Relaxed structures from a DFT study of an extra O atom in amorphous Ru72B28

They can include metastable forms, forms that only their symmetry keeps from distorting, and reference structures, such as a clean host or a free molecule. Many lattices were held, and may come from another functional. Learned potentials proposed many of the starting structures, and made any amorphous part.

A cell of the glass (30 B and 78 Ru atoms), relaxed in r2SCAN:
108
Lattice="10.6971 -0.0235 -0.1203 -0.0223 11.1491 0.125 -0.1191 0.1238 10.6524" pbc="T T T"
B 1.843 1.823 0.208
B 2.26 8.008 0.17
Ru 0.765 9.546 0.361
Ru 8.137 3.889 0.51
B 7.698 9.089 0.489
Ru 7.505 1.503 0.806
B 4.492 5.928 0.899
Ru 6.194 7.648 0.938
B 2.772 0.418 0.955
Ru 1.282 3.711 1.026
Ru 10.171 5.411 1.153
B 7.757 6.013 1.17
Ru 9.211 10.693 1.243
Ru 5.636 3.151 1.322
B 5.047 9.376 1.309
Ru 5.031 0.368 1.511
Ru 8.91 7.812 1.692
Ru 0.746 0.856 1.805
Ru 3.268 2.372 1.822
Ru 3.668 7.711 1.787
Ru 1.103 7.332 1.972
Ru 9.842 3.064 2.228
Ru 3.085 5.111 2.328
Ru 7.019 9.802 2.353
Ru 5.848 5.414 2.54
Ru 2.217 9.955 2.476
B 6.04 1.68 2.926
Ru 8.555 5.511 3.126
Ru 8.304 0.928 3.236
Ru 7.37 3.379 3.447
B 10.467 1.185 3.533
Ru 4.599 9.409 3.469
Ru 0.493 4.918 3.646
B 8.744 8.745 3.59
Ru 10.444 10.163 3.573
Ru 6.841 7.564 3.693
B 5.937 11.114 3.697
Ru 1.55 2.518 3.816
Ru 4.75 3.295 3.805
B 2.114 6.346 3.773
Ru 3.68 0.701 3.922
Ru 10.389 7.42 4.021
Ru 4.307 6.814 4.27
Ru 2.198 8.34 4.371
B 1.813 10.624 4.494
Ru 9.745 2.791 4.712
Ru 7.704 10.072 4.849
Ru 2.817 4.588 4.973
Ru 6.205 1.518 5.099
Ru 6.13 5.278 5.12
B 7.884 6.411 5.144
B 3.096 2.418 5.316
B 4.149 8.715 5.414
Ru 9.598 5.375 5.542
B 9.675 10.311 5.592
Ru 0.564 0.729 5.654
B 4.204 1.099 5.941
Ru 5.385 10.32 5.895
Ru 1.141 6.412 6.006
Ru 8.744 8.107 6.003
Ru 7.686 3.462 6.08
B 4.244 5.552 6.129
Ru 8.509 0.903 6.182
Ru 0.58 9.001 6.154
Ru 1.045 3.358 6.407
Ru 6.004 7.749 6.377
Ru 2.819 10.309 6.398
Ru 4.832 3.296 6.655
B 9.68 3.585 6.814
Ru 3.405 7.432 6.915
Ru 2.733 1.601 7.376
Ru 7.828 5.938 7.389
B 6.94 2.152 7.492
Ru 7.222 9.861 7.578
Ru 2.675 4.96 7.712
B 6.647 4.153 7.768
Ru 9.929 10.373 7.769
Ru 5.317 0.771 7.875
Ru 10.262 1.731 7.88
Ru 5.269 5.76 7.95
Ru 10.487 7.554 8.036
B 8.384 8.035 8.061
Ru -0.074 5.085 8.159
B 1.799 6.797 8.205
Ru 4.669 9.344 8.194
B 3.755 3.225 8.527
Ru 1.903 8.985 8.597
B 3.131 10.916 8.588
Ru 8.542 3.552 8.687
Ru 7.99 0.914 8.926
Ru 6.541 7.69 9.038
Ru 1.455 3.183 9.154
Ru 1.245 0.472 9.376
Ru 5.879 3.035 9.354
Ru 8.729 6.291 9.775
Ru 3.919 7.254 9.75
Ru 9.059 9.013 9.821
Ru 3.686 1.557 9.92
B 9.857 11.047 9.873
B 10.196 4.312 10.032
B 5.807 1.107 10.193
Ru 1.417 6.144 10.214
Ru 6.059 10.21 10.165
Ru 9.892 1.977 10.443
Ru 3.627 4.357 10.406
Ru 6.057 5.468 10.433
B 10.417 7.548 10.581
Ru 3.316 9.96 10.617

A cell of the glass with one added O atom (30 B, 1 O and 78 Ru atoms), relaxed in r2SCAN:
109
Lattice="10.6971 -0.0235 -0.1203 -0.0223 11.1491 0.125 -0.1191 0.1238 10.6524" pbc="T T T"
B 10.431 7.491 -0.025
B 1.868 1.774 0.184
B 2.319 8.114 0.198
Ru 0.744 9.613 0.371
Ru 8.136 3.856 0.498
B 7.697 9.098 0.486
O 2.265 5.023 0.657
Ru 7.485 1.475 0.79
B 2.759 0.391 0.915
B 4.632 6.018 0.953
Ru 6.188 7.646 0.982
Ru 1.123 3.475 1.133
Ru 10.162 5.414 1.161
B 7.794 5.997 1.184
Ru 9.194 10.689 1.239
Ru 5.626 3.128 1.335
B 5.035 9.366 1.325
Ru 5.017 0.357 1.523
Ru 8.877 7.818 1.688
Ru 0.718 0.865 1.792
Ru 3.642 7.734 1.825
Ru 3.249 2.302 1.86
Ru 1.005 7.499 1.949
Ru 9.773 3.072 2.288
Ru 3.289 5.054 2.402
Ru 7.016 9.806 2.359
Ru 2.229 9.991 2.486
Ru 5.948 5.391 2.563
B 6.029 1.674 2.939
Ru 8.584 5.499 3.143
Ru 8.282 0.929 3.227
B 10.46 1.177 3.544
Ru 7.368 3.353 3.478
Ru 4.607 9.409 3.488
B 2.138 6.34 3.646
B 8.733 8.766 3.583
Ru 10.434 10.168 3.562
Ru 0.527 4.921 3.653
Ru 6.855 7.582 3.739
B 5.94 11.115 3.703
Ru 1.556 2.499 3.846
Ru 4.77 3.278 3.823
Ru 3.7 0.691 3.933
Ru 10.389 7.42 4
Ru 4.328 6.777 4.251
Ru 2.223 8.312 4.345
B 1.809 10.602 4.499
Ru 9.749 2.769 4.751
Ru 7.694 10.098 4.853
Ru 2.831 4.578 4.98
Ru 6.223 1.504 5.129
Ru 6.154 5.26 5.121
B 7.91 6.371 5.148
B 3.127 2.423 5.319
B 4.146 8.705 5.423
Ru 9.633 5.352 5.55
B 9.665 10.314 5.588
Ru 0.562 0.712 5.663
B 4.217 1.087 5.95
Ru 1.158 6.42 5.948
Ru 8.705 8.116 5.933
Ru 5.38 10.309 5.9
Ru 7.695 3.464 6.091
B 4.272 5.552 6.133
Ru 0.569 9.009 6.105
Ru 8.523 0.911 6.192
Ru 1.062 3.344 6.421
Ru 6.003 7.733 6.4
Ru 2.814 10.289 6.394
Ru 4.847 3.317 6.672
B 9.692 3.581 6.83
Ru 3.404 7.425 6.903
Ru 2.762 1.597 7.375
Ru 7.83 5.944 7.37
B 6.932 2.147 7.476
Ru 7.213 9.86 7.573
Ru 2.665 4.965 7.691
B 6.648 4.174 7.779
Ru 9.936 10.371 7.761
Ru 5.327 0.756 7.873
Ru 10.262 1.732 7.895
Ru 10.408 7.535 7.915
Ru 5.239 5.762 7.983
B 8.356 8.05 8.023
B 1.731 6.823 8.082
Ru -0.063 5.051 8.175
Ru 4.672 9.337 8.187
B 3.765 3.255 8.544
Ru 1.813 8.96 8.595
B 3.079 10.874 8.55
Ru 8.534 3.545 8.684
Ru 7.978 0.89 8.895
Ru 1.492 3.153 9.145
Ru 6.546 7.688 9.055
Ru 1.257 0.473 9.346
Ru 5.91 3.019 9.352
Ru 8.737 6.299 9.777
Ru 3.965 7.251 9.794
Ru 9.037 9.036 9.792
Ru 3.7 1.554 9.916
B 9.843 11.078 9.858
B 10.148 4.287 10.044
Ru 1.278 6.502 10.108
B 5.796 1.088 10.188
Ru 6.054 10.194 10.169
Ru 3.738 4.388 10.4
Ru 6.122 5.473 10.424
Ru 9.853 1.994 10.469
Ru 3.347 9.965 10.592

A cell of the glass after its guest was taken out (30 B and 78 Ru atoms), relaxed in r2SCAN:
108
Lattice="10.6971 -0.0235 -0.1203 -0.0223 11.1491 0.125 -0.1191 0.1238 10.6524" pbc="T T T"
B 1.84 1.831 0.216
B 2.265 8.008 0.16
Ru 0.751 9.541 0.381
Ru 8.147 3.887 0.518
B 7.688 9.079 0.466
Ru 7.5 1.508 0.805
B 2.759 0.42 0.948
B 4.506 5.935 0.92
Ru 1.305 3.732 1.017
Ru 6.186 7.647 0.962
Ru 10.186 5.412 1.144
B 7.757 6.015 1.169
Ru 9.201 10.689 1.231
Ru 5.635 3.158 1.326
B 5.037 9.379 1.314
Ru 5.023 0.368 1.515
Ru 8.902 7.812 1.686
Ru 0.737 0.848 1.802
Ru 3.268 2.368 1.83
Ru 3.656 7.718 1.8
Ru 1.099 7.339 1.958
Ru 9.858 3.07 2.227
Ru 3.112 5.094 2.34
Ru 7.018 9.805 2.346
Ru 2.221 9.966 2.486
Ru 5.868 5.412 2.551
B 6.04 1.683 2.925
Ru 8.575 5.507 3.112
Ru 8.317 0.934 3.226
Ru 7.381 3.377 3.447
B 10.478 1.19 3.532
Ru 4.603 9.409 3.478
Ru 0.512 4.921 3.638
B 8.739 8.759 3.579
Ru 10.44 10.166 3.57
Ru 6.85 7.565 3.71
B 5.933 11.116 3.69
Ru 1.558 2.519 3.82
Ru 4.763 3.298 3.812
B 2.131 6.346 3.761
Ru 3.68 0.699 3.927
Ru 10.39 7.423 4.01
Ru 4.314 6.809 4.276
Ru 2.204 8.337 4.367
B 1.807 10.619 4.501
Ru 9.752 2.791 4.714
Ru 7.694 10.091 4.844
Ru 2.827 4.583 4.981
Ru 6.215 1.512 5.095
Ru 6.128 5.275 5.132
B 7.899 6.383 5.133
B 3.098 2.414 5.324
B 4.149 8.713 5.418
Ru 9.614 5.359 5.535
B 9.666 10.321 5.59
Ru 0.564 0.726 5.655
B 4.207 1.097 5.947
Ru 5.377 10.325 5.902
Ru 1.149 6.413 5.988
Ru 8.723 8.108 5.963
Ru 7.688 3.46 6.081
B 4.245 5.559 6.142
Ru 0.567 9.004 6.138
Ru 8.51 0.908 6.19
Ru 1.056 3.352 6.41
Ru 6.003 7.755 6.393
Ru 2.814 10.291 6.406
Ru 4.833 3.289 6.661
B 9.683 3.572 6.813
Ru 3.404 7.438 6.921
Ru 2.734 1.585 7.385
Ru 7.834 5.948 7.375
B 6.935 2.158 7.498
Ru 7.22 9.873 7.577
Ru 2.679 4.965 7.721
B 6.648 4.162 7.767
Ru 9.935 10.375 7.768
Ru 5.319 0.774 7.886
Ru 10.265 1.732 7.888
Ru 5.27 5.764 7.965
Ru 10.441 7.532 7.99
B 8.365 8.05 8.035
Ru -0.067 5.071 8.153
B 1.762 6.796 8.164
Ru 4.67 9.348 8.198
B 3.75 3.219 8.53
Ru 1.873 8.951 8.612
B 3.104 10.89 8.585
Ru 8.538 3.555 8.686
Ru 7.994 0.912 8.928
Ru 6.544 7.701 9.051
Ru 1.463 3.178 9.155
Ru 1.244 0.464 9.391
Ru 5.868 3.048 9.355
Ru 8.726 6.275 9.776
Ru 3.947 7.249 9.777
Ru 9.059 9 9.808
Ru 3.683 1.556 9.924
B 9.855 11.045 9.87
B 10.2 4.309 10.027
B 5.803 1.118 10.197
Ru 1.416 6.166 10.184
Ru 6.044 10.216 10.173
Ru 9.891 1.984 10.446
Ru 3.625 4.38 10.404
Ru 6.067 5.472 10.44
B 10.403 7.542 10.581
Ru 3.305 9.955 10.618

A cell of the glass with one added O atom (30 B, 1 O and 78 Ru atoms), relaxed in r2SCAN:
109
Lattice="10.8599 0.0124 0.0647 0.0137 10.7329 0.0556 0.0645 0.054 10.8724" pbc="T T T"
Ru 2.889 6.643 0.126
B 1.879 10.289 0.1
B 3.321 0.623 0.194
Ru 10.728 10.24 0.245
Ru 6.499 2.696 0.338
Ru 4.943 4.953 0.46
Ru 10.384 2.524 0.562
Ru 3.746 2.615 0.735
B 1.537 3.201 0.729
Ru 0.269 7.724 0.699
Ru 8.467 4.316 0.995
Ru 0.299 4.975 0.959
Ru 6.955 6.543 1.296
B 8.389 2.215 1.514
B 3.613 8.1 1.642
Ru 5.771 8.877 1.712
Ru 1.659 1.246 1.757
B 3.199 5.109 1.78
B 6.393 4.511 1.875
Ru 9.058 9.024 1.918
Ru 6.963 0.533 2.028
Ru 4.25 0.269 2.105
Ru 2.011 9.324 2.155
B 5.404 2.049 2.273
Ru 9.642 0.807 2.364
Ru 9.374 6.38 2.495
Ru 1.861 6.63 2.538
Ru 4.593 6.611 2.683
Ru 1.88 3.793 2.788
B 0.161 8.157 2.758
Ru 4.55 3.901 2.991
B 7.517 5.367 3.012
B 3.216 2.066 3.148
Ru 9.858 3.539 3.115
B 0.29 5.279 3.157
B 3.933 8.854 3.273
O 0.535 0.953 3.438
Ru 7.144 3.133 3.435
Ru 7.153 7.552 3.725
B 9.271 8.114 3.975
B 7.158 1.041 4.055
Ru 0.074 9.669 4.116
Ru 5.754 9.91 4.109
Ru 2.694 0.127 4.22
B 0.275 2.146 4.203
Ru 8.306 9.989 4.287
Ru 4.992 1.651 4.486
Ru 5.92 5.349 4.618
Ru 10.88 6.949 4.638
Ru 2.33 8.228 4.6
Ru 3.199 5.472 4.727
Ru 8.593 5.292 4.848
Ru 9.071 1.716 4.972
Ru 2.631 2.76 5.126
Ru 0.563 4.356 5.098
Ru 4.808 7.702 5.08
B 6.105 3.243 5.369
B 7.869 3.354 5.491
B 1.734 6.583 5.836
Ru 6.911 0.688 6.088
Ru 4.342 10.234 6.207
B 2.639 0.909 6.32
Ru 0.439 1.706 6.349
Ru 8.744 7.402 6.252
Ru 6.784 8.914 6.337
B 10.288 5.724 6.376
B 4.557 5.969 6.414
Ru 1.428 9.858 6.365
Ru 9.731 9.78 6.547
Ru 4.583 3.855 6.607
B 1.186 3.496 6.863
Ru 9.434 3.698 6.861
Ru 6.823 5.693 7.024
B 5.451 7.385 7.192
Ru 3.073 7.974 7.169
Ru 0.296 7.473 7.253
Ru 2.177 5.25 7.366
Ru 6.927 3.062 7.47
Ru 8.971 1.295 7.613
Ru 2.777 2.466 7.844
Ru 5.214 1.107 8.003
Ru 9.242 5.796 8.261
Ru 5.176 9.211 8.435
Ru 2.909 10.584 8.419
Ru 0.238 10.752 8.496
Ru 4.487 5.837 8.586
Ru 7.447 7.6 8.635
Ru 7.526 10.177 8.585
Ru 0.36 3.563 8.777
B 2.497 6.723 8.838
Ru 9.707 8.78 9.125
B 6.982 1.671 9.213
Ru 4.95 3.393 9.261
B 3.647 7.961 9.282
Ru 8.663 3.221 9.387
Ru 1.472 8.645 9.442
B 10.267 1.635 9.533
Ru 0.653 6.123 9.518
B 3.862 1.569 9.597
Ru 6.972 5.187 9.656
Ru 1.661 1.615 10.025
Ru 2.537 4.284 9.957
B 9.867 4.765 10.183
Ru 5.537 7.416 10.401
Ru 5.834 0.201 10.458
Ru 8.474 0.809 10.647
Ru 9.088 6.777 10.681
Ru 7.627 8.959 10.803
Ru 3.761 9.371 10.841

A cell of the glass (30 B and 78 Ru atoms), relaxed in r2SCAN:
108
Lattice="11.254 -0.0861 0.1112 -0.0839 10.5414 -0.0226 0.1088 -0.0216 10.7288" pbc="T T T"
B 4.929 4.23 0.064
B 5.755 7.241 0.067
Ru 7.881 7.295 0.082
Ru 6.997 3.342 0.199
Ru 10.735 6.717 0.179
Ru 2.916 3.504 0.288
Ru 6.056 9.418 0.268
Ru 4.909 1.302 0.472
Ru 2.151 0.876 0.889
B 2.602 7.692 0.899
B 8.08 5.197 1.037
B 10.454 2.339 1.146
Ru 0.841 9.013 1.139
Ru 1.653 5.74 1.346
B 8.683 2.585 1.391
B 7.929 10.09 1.353
Ru 6.088 5.815 1.597
Ru 9.457 8.634 1.747
Ru 4.501 7.81 1.756
Ru 10.083 4.766 1.884
Ru 7.088 1.288 2.034
Ru 0.913 3.134 2.126
Ru 4.999 3.491 2.071
Ru 10.988 0.501 2.171
B 2.877 4.151 2.34
B 10.758 6.779 2.271
Ru 4.076 10.194 2.427
Ru 8.399 6.553 2.701
Ru 6.884 8.673 2.698
B 5.138 1.483 2.802
Ru 7.63 3.966 2.852
Ru 3.049 1.997 3.078
Ru 2.231 7.79 3.079
Ru 1.66 10.294 3.238
Ru 9.72 2.519 3.298
Ru 3.89 5.736 3.282
Ru 8.815 10.407 3.506
Ru 11.092 8.414 3.683
B 5.684 4.588 3.829
Ru 0.502 5.905 3.786
B 0.067 3.788 4.004
Ru 6.026 0.09 4.306
Ru 6.37 6.569 4.269
Ru 4.35 8.286 4.34
Ru 0.687 1.749 4.5
Ru 2.277 3.952 4.504
Ru 5.122 2.673 4.62
Ru 9.47 4.953 4.595
Ru 7.653 1.965 4.689
Ru 8.741 7.981 4.889
B 6.671 8.689 4.904
Ru 3.558 0.374 4.961
B 9.734 1.161 5.091
Ru 2.387 6.516 5.407
Ru 1.743 8.964 5.44
B 7.948 6.157 5.616
Ru 7.086 4.205 5.713
Ru 10.582 9.886 5.662
Ru 4.5 5.01 5.808
Ru 7.849 10.265 6.004
Ru 0.285 4.521 6.144
Ru 10.994 7.056 6.221
B 10.932 1.328 6.518
Ru 9.445 2.817 6.497
B 4.135 7.597 6.498
Ru 3.47 2.571 6.616
B 2.474 4.643 6.593
Ru 5.405 9.282 6.561
Ru 1.666 0.631 6.722
Ru 5.937 1.441 6.718
B 8.327 7.389 6.949
B 5.514 3.522 7.004
Ru 6.23 6.705 7.035
B 3.968 0.476 7.145
B 9.373 8.905 7.079
Ru 9.097 5.296 7.239
B 1.476 7.517 7.322
B 7.471 0.768 7.929
B 4.982 5.018 7.95
Ru 3.205 6.324 7.925
Ru 3.015 9.114 7.875
Ru 0.379 9.233 7.912
Ru 9.579 0.459 8.091
Ru 0.292 2.296 8.259
Ru 7.551 3.108 8.299
Ru 7.441 8.968 8.347
B 10.301 3.865 8.44
Ru 0.405 5.836 8.386
Ru 2.295 3.818 8.511
B 7.782 6.636 8.582
Ru 9.687 7.511 8.736
Ru 5.266 0.031 8.898
Ru 4.901 2.964 8.945
Ru 2.861 1.189 8.956
Ru 5.094 7.975 8.971
Ru 6.357 5.364 9.471
Ru 1.773 7.647 9.75
Ru 9.139 4.994 9.898
B 1.986 5.478 9.877
Ru 7.394 0.972 10.029
Ru 9.524 2.355 10.007
Ru 0.115 0.424 10.08
B 11.091 8.724 10.106
B 1.427 2.226 10.225
Ru 9.005 9.641 10.27
Ru 0.358 4.038 10.399
Ru 3.978 6.086 10.552
Ru 3.577 9.53 10.649

A cell of the glass with one added O atom (30 B, 1 O and 78 Ru atoms), relaxed in r2SCAN:
109
Lattice="11.254 -0.0861 0.1112 -0.0839 10.5414 -0.0226 0.1088 -0.0216 10.7288" pbc="T T T"
B 4.942 4.241 0.107
B 5.734 7.267 0.084
Ru 7.879 7.315 0.133
Ru 6.9 3.38 0.202
Ru 10.704 6.712 0.182
Ru 2.916 3.458 0.293
Ru 6.089 9.456 0.254
Ru 4.795 1.324 0.439
B 10.937 2.002 0.79
O 9.515 2.198 0.757
Ru 2.159 0.858 0.936
B 2.598 7.659 0.924
B 8.11 5.101 1.03
Ru 0.848 9.025 1.139
B 7.937 10.08 1.336
Ru 1.612 5.72 1.366
Ru 6.1 5.791 1.585
Ru 4.513 7.804 1.766
Ru 9.462 8.673 1.753
B 8.712 2.32 1.893
Ru 6.968 1.219 1.977
Ru 10.146 4.79 1.955
Ru 0.893 3.12 2.132
Ru 5.003 3.466 2.115
Ru 11.016 0.51 2.32
B 2.87 4.132 2.326
B 10.785 6.769 2.279
Ru 4.092 10.184 2.418
Ru 8.39 6.555 2.65
Ru 6.88 8.703 2.713
B 5.1 1.468 2.871
Ru 7.653 3.944 2.862
Ru 3.054 1.976 3.094
Ru 2.235 7.758 3.077
Ru 3.915 5.718 3.254
Ru 1.691 10.255 3.255
Ru 8.85 -0.058 3.525
Ru 9.775 2.614 3.651
Ru 11.107 8.404 3.659
B 5.698 4.558 3.841
Ru 0.515 5.906 3.82
B 0.181 3.823 4.034
Ru 6.368 6.569 4.225
Ru 6.012 0.066 4.335
Ru 4.34 8.267 4.351
Ru 0.79 1.728 4.543
Ru 2.302 3.949 4.511
Ru 9.463 5.087 4.63
Ru 7.585 1.959 4.718
Ru 5.111 2.65 4.668
Ru 8.705 7.999 4.826
B 6.647 8.664 4.934
Ru 3.542 0.348 4.989
B 9.752 1.13 5.152
Ru 2.391 6.478 5.411
Ru 1.76 8.918 5.451
B 7.926 6.187 5.605
Ru 10.613 9.855 5.643
Ru 7.068 4.23 5.689
Ru 4.496 5.008 5.794
Ru 7.848 10.271 6.005
Ru 0.272 4.484 6.181
Ru 10.929 7.054 6.151
B 10.985 1.308 6.504
B 4.089 7.632 6.509
Ru 3.434 2.566 6.628
Ru 9.353 2.703 6.64
B 2.469 4.643 6.604
Ru 5.371 9.311 6.562
Ru 1.683 0.538 6.792
Ru 5.953 1.422 6.769
B 5.425 3.483 6.948
B 8.32 7.392 6.915
Ru 6.199 6.739 6.993
B 9.355 8.855 7
B 3.941 0.49 7.178
Ru 8.984 5.269 7.249
B 1.531 7.447 7.211
B 7.844 1.254 7.725
B 5.053 5.032 7.908
Ru 3.213 6.34 7.94
Ru 0.393 9.064 7.876
Ru 3.006 9.102 7.904
Ru 9.677 0.32 8.036
Ru 0.407 2.285 8.19
Ru 7.358 3.29 8.243
B 10.49 4.004 8.325
Ru 7.42 8.986 8.315
Ru 0.372 5.935 8.374
Ru 2.308 3.861 8.535
B 7.677 6.767 8.571
Ru 9.613 7.515 8.755
Ru 5.196 0.001 8.919
Ru 2.838 1.243 9.005
Ru 4.874 3.034 8.983
Ru 5.09 7.982 8.981
Ru 9.458 2.476 9.489
Ru 6.336 5.464 9.489
Ru 1.785 7.646 9.782
Ru 7.314 1.039 9.865
Ru 9.127 5.058 9.862
B 1.927 5.505 9.896
Ru 0.208 0.354 10.062
B 11.055 8.67 10.111
Ru 8.97 9.666 10.226
B 1.318 2.213 10.277
Ru 0.33 4.072 10.36
Ru 3.948 6.071 10.57
Ru 3.576 9.502 10.677

A cell of the glass after its guest was taken out (30 B and 78 Ru atoms), relaxed in r2SCAN:
108
Lattice="11.254 -0.0861 0.1112 -0.0839 10.5414 -0.0226 0.1088 -0.0216 10.7288" pbc="T T T"
B 4.916 4.248 0.083
B 5.747 7.268 0.08
Ru 7.888 7.29 0.114
Ru 6.984 3.358 0.197
Ru 10.736 6.713 0.171
Ru 2.906 3.507 0.29
Ru 6.082 9.444 0.261
Ru 4.897 1.303 0.458
Ru 2.159 0.869 0.903
B 2.596 7.675 0.91
B 8.081 5.191 1.041
B 10.461 2.29 1.074
Ru 0.849 9.003 1.14
B 8.675 2.551 1.334
Ru 1.634 5.717 1.376
B 7.942 10.042 1.391
Ru 6.086 5.812 1.594
Ru 9.472 8.63 1.745
Ru 4.498 7.81 1.767
Ru 10.089 4.769 1.887
Ru 7.091 1.258 1.965
Ru 0.908 3.104 2.109
Ru 4.994 3.482 2.083
Ru 10.997 0.476 2.184
B 2.875 4.133 2.347
B 10.791 6.772 2.266
Ru 4.101 10.198 2.429
Ru 8.41 6.542 2.712
Ru 6.861 8.657 2.723
B 5.165 1.482 2.809
Ru 7.624 3.958 2.841
Ru 3.057 1.989 3.094
Ru 2.228 7.77 3.086
Ru 9.711 2.49 3.233
Ru 1.68 10.28 3.241
Ru 3.895 5.727 3.287
Ru 8.803 10.398 3.524
Ru 11.094 8.419 3.684
B 5.68 4.569 3.84
Ru 0.469 5.906 3.816
B 0.059 3.777 3.973
Ru 6.058 0.1 4.319
Ru 6.374 6.556 4.275
Ru 4.357 8.277 4.343
Ru 0.678 1.742 4.494
Ru 2.252 3.952 4.498
Ru 5.136 2.647 4.637
Ru 9.466 4.865 4.594
Ru 7.679 1.977 4.683
Ru 8.729 7.98 4.891
B 6.675 8.683 4.922
Ru 3.569 0.363 4.967
B 9.766 1.185 5.063
Ru 2.379 6.498 5.411
Ru 1.745 8.951 5.438
B 7.966 6.142 5.615
Ru 7.073 4.211 5.717
Ru 10.596 9.886 5.671
Ru 4.49 4.995 5.802
Ru 7.863 10.278 6.029
Ru 0.262 4.483 6.162
Ru 10.977 7.074 6.231
B 10.949 1.348 6.509
B 4.119 7.619 6.503
Ru 3.464 2.562 6.619
Ru 9.384 2.746 6.597
B 2.459 4.631 6.589
Ru 5.407 9.304 6.559
Ru 1.667 0.612 6.726
Ru 5.968 1.445 6.753
B 8.326 7.362 6.944
B 5.48 3.512 7.006
Ru 6.207 6.703 7.027
B 9.347 8.884 7.044
B 3.971 0.482 7.149
Ru 9.092 5.263 7.239
B 1.495 7.495 7.295
B 7.814 1.241 7.73
Ru 3.211 6.325 7.924
Ru 3.011 9.113 7.868
Ru 0.4 9.189 7.915
B 4.993 5.026 7.956
Ru 9.647 0.394 8.118
Ru 0.32 2.264 8.277
Ru 7.474 3.263 8.304
Ru 7.423 8.956 8.341
Ru 0.395 5.854 8.384
Ru 2.289 3.826 8.512
B 10.395 3.894 8.462
B 7.742 6.695 8.585
Ru 9.667 7.521 8.74
Ru 5.219 0.008 8.907
Ru 2.85 1.199 8.963
Ru 4.878 2.988 8.972
Ru 5.08 7.98 8.973
Ru 6.332 5.428 9.507
Ru 1.776 7.651 9.751
Ru 7.348 0.991 9.905
Ru 9.118 5.007 9.89
B 1.961 5.484 9.895
Ru 9.497 2.359 9.95
B 11.072 8.722 10.113
Ru 11.348 0.329 10.225
B 1.415 2.212 10.256
Ru 8.955 9.644 10.264
Ru 0.35 4.031 10.393
Ru 3.953 6.095 10.565
Ru 3.576 9.522 10.668
